Relaxed surfaces of LaPd3Se4 (Pm-3n)

Miller indices refer to the conventional cell with roughly a = 7.0 Å. A slab's termination, or an adsorbate's site, needn't be the most stable one. Unless it was free, the lattice is the bulk crystal's, which may come from another functional.

A (110) slab (4 La, 12 Pd and 16 Se atoms), relaxed in RPBE with the first 14 atoms held:
32
Lattice="7.1847 0 0 0 10.1607 0 0 0 25.8007" pbc="T T F"
Se 1.796 0 11.63
Se 5.389 0 11.63
Se 1.796 5.08 11.63
Se 5.389 5.08 11.63
Pd 1.796 7.621 11.63
Pd 5.389 7.621 11.63
Pd 3.592 1.27 12.9
Pd 0 3.81 12.9
La 0 0 14.17
Se 1.796 2.54 14.17
Se 5.389 2.54 14.17
La 3.592 5.08 14.17
Se 1.796 7.621 14.17
Se 5.389 7.621 14.17
Se 1.785 2.455 8.97
Se 5.4 2.455 8.97
Se 1.732 7.592 8.994
Se 5.453 7.592 8.994
La 0 5.035 9.323
La 3.592 10.1 9.341
Pd 3.592 6.215 9.846
Pd 0 1.303 10.346
Pd 3.592 3.49 10.461
Pd 0 6.03 15.35
Pd 3.592 8.967 15.443
Pd 1.453 2.352 16.563
Pd 5.732 2.352 16.563
Se 1.689 4.805 16.667
Se 5.496 4.805 16.667
Pd 0 8.533 16.69
Se 1.89 10.091 16.949
Se 5.295 10.091 16.949

A (110) slab (4 La, 12 Pd and 16 Se atoms), relaxed in RPBE with the first 17 atoms held:
32
Lattice="7.1847 0 0 0 10.1607 0 0 0 25.8007" pbc="T T F"
Se 1.785 2.455 7.72
Se 5.4 2.455 7.72
Se 1.732 7.592 7.744
Se 5.453 7.592 7.744
La 0 5.035 8.073
La 3.592 10.1 8.091
Pd 3.592 6.215 8.596
Pd 0 1.303 9.096
Pd 3.592 3.49 9.211
Se 1.796 0 10.38
Se 5.389 0 10.38
Se 1.796 5.08 10.38
Se 5.389 5.08 10.38
Pd 1.796 7.621 10.38
Pd 5.389 7.621 10.38
Pd 3.592 1.27 11.65
Pd 0 3.81 11.65
Se 1.82 2.573 12.842
Se 5.364 2.573 12.842
Se 1.768 7.646 12.949
Se 5.417 7.646 12.949
La 0 0.07 12.986
La 3.592 5.144 13.178
Pd 0 6.079 14.168
Pd 3.592 8.99 14.196
Pd 1.462 2.395 15.264
Pd 5.722 2.395 15.264
Se 1.663 4.843 15.519
Se 5.521 4.843 15.519
Pd 0 8.593 15.491
Se 1.9 10.151 15.68
Se 5.285 10.151 15.68

A (110) slab with O added as an adsorbate (4 La, 1 O, 12 Pd and 16 Se atoms), relaxed in RPBE with the first 17 atoms held:
33
Lattice="7.1847 0 0 0 10.1607 0 0 0 25.8007" pbc="T T F"
Se 1.89 10.091 7.602
Se 5.295 10.091 7.602
Se 1.689 4.805 7.883
Se 5.496 4.805 7.883
Pd 0 8.533 7.861
Pd 1.453 2.352 7.987
Pd 5.732 2.352 7.987
Pd 3.592 8.967 9.108
Pd 0 6.03 9.201
La 0 0 10.38
Se 1.796 2.54 10.38
Se 5.389 2.54 10.38
La 3.592 5.08 10.38
Se 1.796 7.621 10.38
Se 5.389 7.621 10.38
Pd 3.592 1.27 11.65
Pd 0 3.81 11.65
Se 5.399 10.072 12.848
Pd 1.899 7.633 12.91
Se 1.768 10.159 12.858
Se 1.793 5.027 12.993
Se 5.334 4.986 12.968
Pd 5.137 7.512 12.971
Pd 3.573 3.58 14.135
Pd 7.155 1.237 14.151
La 3.633 10.125 15.178
Se 1.516 7.917 15.344
Se 1.788 2.347 15.494
Se 5.374 2.42 15.54
Se 5.069 7.451 15.536
La 0.14 5.012 15.683
Pd 3.041 6.41 16.385
O 1.443 5.459 17.198

A (110) slab with O added as an adsorbate (4 La, 1 O, 12 Pd and 16 Se atoms), relaxed in RPBE with the first 17 atoms held:
33
Lattice="7.1847 0 0 0 10.1607 0 0 0 25.8007" pbc="T T F"
Se 1.785 2.455 7.72
Se 5.4 2.455 7.72
Se 1.732 7.592 7.744
Se 5.453 7.592 7.744
La 0 5.035 8.073
La 3.592 10.1 8.091
Pd 3.592 6.215 8.596
Pd 0 1.303 9.096
Pd 3.592 3.49 9.211
Se 1.796 0 10.38
Se 5.389 0 10.38
Se 1.796 5.08 10.38
Se 5.389 5.08 10.38
Pd 1.796 7.621 10.38
Pd 5.389 7.621 10.38
Pd 3.592 1.27 11.65
Pd 0 3.81 11.65
Se 1.814 2.531 12.833
La 7.138 0.074 12.924
Se 5.364 2.581 12.903
Se 5.455 7.573 12.944
Se 1.786 7.666 12.977
La 3.517 5.135 13.264
Pd 7.158 5.961 14.121
Pd 3.696 8.903 14.259
Pd 1.556 2.245 15.274
Pd 5.923 2.211 15.327
O 4.245 5.118 15.346
Pd 0.299 8.482 15.275
Se 1.481 4.675 15.603
Se 5.508 9.944 15.712
Se 5.925 4.637 15.822
Se 2.091 10.076 15.763

A (110) slab with O added as an adsorbate (4 La, 1 O, 12 Pd and 16 Se atoms), relaxed in RPBE with the first 17 atoms held:
33
Lattice="7.1847 0 0 0 10.1607 0 0 0 25.8007" pbc="T T F"
Se 1.785 2.455 7.72
Se 5.4 2.455 7.72
Se 1.732 7.592 7.744
Se 5.453 7.592 7.744
La 0 5.035 8.073
La 3.592 10.1 8.091
Pd 3.592 6.215 8.596
Pd 0 1.303 9.096
Pd 3.592 3.49 9.211
Se 1.796 0 10.38
Se 5.389 0 10.38
Se 1.796 5.08 10.38
Se 5.389 5.08 10.38
Pd 1.796 7.621 10.38
Pd 5.389 7.621 10.38
Pd 3.592 1.27 11.65
Pd 0 3.81 11.65
Se 1.806 2.55 12.865
Se 5.379 2.55 12.865
La 0 0.069 12.99
Se 1.747 7.648 12.953
Se 5.438 7.648 12.953
La 3.592 5.141 13.311
Pd 0 6.113 14.12
Pd 3.592 8.94 14.245
Pd 1.408 2.306 15.328
Pd 5.777 2.306 15.328
O 3.592 5.147 15.347
Pd 0 8.567 15.494
Se 1.913 10.089 15.732
Se 5.272 10.089 15.732
Se 1.235 4.716 15.831
Se 5.949 4.716 15.831

A (110) slab (4 La, 12 Pd and 16 Se atoms), relaxed in RPBE with the first 17 atoms held:
32
Lattice="7.1847 0 0 0 10.1607 0 0 0 25.8007" pbc="T T F"
Se 1.89 10.091 7.602
Se 5.295 10.091 7.602
Se 1.689 4.805 7.883
Se 5.496 4.805 7.883
Pd 0 8.533 7.861
Pd 1.453 2.352 7.987
Pd 5.732 2.352 7.987
Pd 3.592 8.967 9.108
Pd 0 6.03 9.201
La 0 0 10.38
Se 1.796 2.54 10.38
Se 5.389 2.54 10.38
La 3.592 5.08 10.38
Se 1.796 7.621 10.38
Se 5.389 7.621 10.38
Pd 3.592 1.27 11.65
Pd 0 3.81 11.65
Se 1.719 0.046 12.911
Se 5.465 0.046 12.911
Se 1.869 5.034 12.984
Se 5.315 5.033 12.984
Pd 1.597 7.654 12.967
Pd 5.587 7.654 12.967
Pd 3.592 3.482 14.218
Pd 0 1.351 14.254
Pd 3.591 6.312 14.587
La 0 5.01 15.235
La 3.592 10.103 15.154
Se 1.716 7.602 15.558
Se 5.467 7.601 15.559
Se 1.782 2.439 15.682
Se 5.402 2.439 15.683

A (211) slab (6 La, 18 Pd and 24 Se atoms), relaxed in RPBE:
48
Lattice="10.1607 0 0 0 12.4443 0 0 0 24.4395" pbc="T T F"
Se 7.749 5.323 8.004
Se 2.412 11.545 8.004
Pd 1.056 0.933 8.991
Pd 9.105 7.155 8.991
Se 10.086 3.17 9.116
Se 0.075 9.392 9.116
Se 5.04 3.16 9.297
Se 5.12 9.382 9.297
Pd 7.615 3.246 9.431
Pd 2.546 9.468 9.431
La 4.86 0.006 9.459
La 5.301 6.228 9.459
Pd 0.972 5.27 9.953
Pd 9.189 11.492 9.953
Se 7.612 0.968 10.572
Se 2.548 7.19 10.572
Se 2.551 1.119 10.927
Se 7.609 7.341 10.927
Pd 3.872 3.123 11.598
Pd 6.289 9.345 11.598
La 0 2.074 12.22
Se 5.122 5.185 12.22
Pd 7.657 5.185 12.22
Se 10.154 5.185 12.22
La 0 8.296 12.22
Se 0.007 11.407 12.22
Pd 2.504 11.407 12.22
Se 5.039 11.407 12.22
Pd 6.289 1.025 12.841
Pd 3.872 7.247 12.841
Se 7.609 3.029 13.513
Se 2.551 9.251 13.513
Se 2.548 3.18 13.867
Se 7.612 9.402 13.867
Pd 0.972 5.1 14.487
Pd 9.189 11.322 14.487
Pd 2.546 0.902 15.009
La 5.301 4.142 14.981
Pd 7.615 7.124 15.009
La 4.86 10.364 14.981
Se 5.12 0.988 15.143
Se 5.04 7.21 15.143
Se 0.075 0.978 15.323
Se 10.086 7.201 15.323
Pd 9.105 3.215 15.449
Pd 1.056 9.437 15.449
Se 7.749 5.047 16.435
Se 2.412 11.269 16.435

A (211) slab with O added as an adsorbate (6 La, 1 O, 18 Pd and 24 Se atoms), relaxed in RPBE with the first 28 atoms held:
49
Lattice="10.1607 0 0 0 12.4443 0 0 0 24.4395" pbc="T T F"
Se 7.749 5.323 6.754
Se 2.412 11.545 6.754
Pd 1.056 0.933 7.741
Pd 9.105 7.155 7.741
Se 10.086 3.17 7.866
Se 0.075 9.392 7.866
Se 5.04 3.16 8.047
Se 5.12 9.382 8.047
La 4.86 0.006 8.209
Pd 7.615 3.246 8.181
La 5.301 6.228 8.209
Pd 2.546 9.468 8.181
Pd 0.972 5.27 8.703
Pd 9.189 11.492 8.703
Se 7.612 0.968 9.322
Se 2.548 7.19 9.322
Se 2.551 1.119 9.677
Se 7.609 7.341 9.677
Pd 3.872 3.123 10.348
Pd 6.289 9.345 10.348
La 0 2.074 10.97
Se 5.122 5.185 10.97
Pd 7.657 5.185 10.97
Se 10.154 5.185 10.97
La 0 8.296 10.97
Se 0.007 11.407 10.97
Pd 2.504 11.407 10.97
Se 5.039 11.407 10.97
Pd 6.272 1.041 11.581
Pd 3.862 7.241 11.592
Se 7.608 3.036 12.265
Se 2.553 9.263 12.287
Se 2.537 3.188 12.609
Se 7.602 9.397 12.606
Pd 0.971 5.114 13.239
Pd 9.125 11.34 13.214
La 5.288 4.131 13.728
Pd 7.613 7.114 13.739
Pd 2.552 0.912 13.77
Se 5.114 1.017 13.873
Se 5.039 7.171 13.877
La 4.883 10.342 13.865
Se 0.057 0.973 14.038
Se 10.08 7.217 14.059
Pd 9.093 3.225 14.223
Pd 0.988 9.501 14.206
Se 7.75 5.057 15.176
Se 2.166 11.408 15.281
O 3.767 10.673 15.739

A (211) slab with O added as an adsorbate (6 La, 1 O, 18 Pd and 24 Se atoms), relaxed in RPBE with the first 28 atoms held:
49
Lattice="10.1607 0 0 0 12.4443 0 0 0 24.4395" pbc="T T F"
Se 7.749 5.323 6.754
Se 2.412 11.545 6.754
Pd 1.056 0.933 7.741
Pd 9.105 7.155 7.741
Se 10.086 3.17 7.866
Se 0.075 9.392 7.866
Se 5.04 3.16 8.047
Se 5.12 9.382 8.047
La 4.86 0.006 8.209
Pd 7.615 3.246 8.181
La 5.301 6.228 8.209
Pd 2.546 9.468 8.181
Pd 0.972 5.27 8.703
Pd 9.189 11.492 8.703
Se 7.612 0.968 9.322
Se 2.548 7.19 9.322
Se 2.551 1.119 9.677
Se 7.609 7.341 9.677
Pd 3.872 3.123 10.348
Pd 6.289 9.345 10.348
La 0 2.074 10.97
Se 5.122 5.185 10.97
Pd 7.657 5.185 10.97
Se 10.154 5.185 10.97
La 0 8.296 10.97
Se 0.007 11.407 10.97
Pd 2.504 11.407 10.97
Se 5.039 11.407 10.97
Pd 3.954 7.306 11.539
Pd 6.311 1.006 11.622
Se 7.535 3.086 12.306
Se 2.581 9.27 12.253
Se 2.484 3.007 12.397
Se 7.659 9.467 12.575
Pd 1.329 5.137 13.107
Pd 9.199 11.357 13.215
Pd 7.781 7.169 13.608
Se 5.255 7.42 13.749
Pd 2.556 0.872 13.759
La 4.864 10.466 13.759
Se 5.115 1.018 13.894
Se 0.09 7.19 13.996
Se 0.078 0.993 14.077
Pd 9.108 3.244 14.136
La 4.626 4.435 14.091
Pd 1.136 9.443 14.21
O 2.769 5.061 14.626
Se 7.773 5.095 15.006
Se 2.418 11.297 15.243
